Relaxed structures: In0.5625Ga0.4375As/In0.625Al0.375As on InAs(001)

Each layer is strained to the substrate's lattice, and an alloy is one quasirandom cell.

A superlattice of the two layers (Al7As48Ga11In30), relaxed in r2SCAN:
96
Lattice="8.6069 0 0 0 8.6069 0 0 0 34.306" pbc="T T T"
Ga 4.306 4.323 0.815
In 8.594 4.319 0.785
In 8.592 8.585 0.812
In 4.309 8.591 0.86
As 6.363 4.306 2.226
As 2.236 4.387 2.177
As 2.136 8.514 2.335
As 6.462 0.009 2.383
Ga 6.435 2.215 3.629
Ga 2.165 6.394 3.61
Ga 6.437 6.406 3.604
In 2.16 2.202 3.667
As 8.6 6.349 4.904
As 4.306 6.364 4.929
As 8.482 2.257 5.026
As 4.419 2.247 5.051
Ga 4.344 4.345 6.368
Ga 8.563 4.344 6.359
In 4.341 8.57 6.394
In 8.559 8.568 6.389
As 2.148 4.309 7.619
As 6.457 4.413 7.743
As 2.156 0.01 7.827
As 6.44 8.502 7.95
In 2.172 2.224 9.242
In 2.167 6.397 9.23
Ga 6.441 6.396 9.238
In 6.443 2.215 9.254
As 8.498 6.435 10.6
As 0.007 2.159 10.727
As 4.415 6.338 10.668
As 4.306 2.274 10.794
In 4.345 8.569 12.118
Ga 4.353 4.349 12.156
In 8.572 4.341 12.168
In 8.562 8.558 12.164
As 2.259 4.423 13.497
As 6.36 4.307 13.629
As 2.172 8.488 13.591
As 6.429 -0.001 13.722
In 2.195 2.181 14.917
Ga 2.197 6.423 14.946
Ga 6.415 2.182 14.987
Ga 6.418 6.427 14.981
As 0.013 6.432 16.209
As 8.526 2.167 16.278
As 4.298 6.366 16.338
As 4.387 2.237 16.407
In 8.601 8.584 17.742
Al 4.315 4.318 17.754
In 8.602 4.321 17.776
In 4.313 8.586 17.797
As 2.271 4.301 19.158
As 6.341 4.323 19.158
As 2.14 -0.001 19.278
As 6.471 8.59 19.28
In 2.194 2.188 20.746
In 6.421 2.191 20.704
In 2.195 6.417 20.745
In 6.421 6.417 20.74
As 8.589 2.264 22.192
As 8.598 6.341 22.204
As 4.33 2.15 22.31
As 4.321 6.455 22.323
Al 4.339 0.001 23.6
In 8.56 0.002 23.585
Al 4.339 4.3 23.589
Al 8.57 4.301 23.576
As 2.149 4.301 24.778
As 2.256 0 24.896
As 6.456 4.303 24.958
As 6.339 8.606 25.072
In 2.188 2.189 26.334
Al 6.425 2.184 26.334
In 2.188 6.415 26.336
Al 6.424 6.421 26.337
As 8.507 2.141 27.668
As 8.506 6.463 27.676
As 4.411 2.269 27.777
As 4.412 6.337 27.785
In 4.341 0.003 29.165
In 8.565 0.003 29.208
Al 4.344 4.298 29.196
In 8.569 4.298 29.172
As 2.251 4.299 30.539
As 6.356 4.29 30.623
As 2.173 0.003 30.651
As 6.429 0.013 30.738
In 2.197 2.187 32.134
In 2.199 6.419 32.123
In 6.412 2.189 32.206
In 6.413 6.419 32.157
As 0.02 2.151 33.62
As 0.003 6.451 33.577
As 4.305 6.364 33.72
As 4.283 2.245 33.76
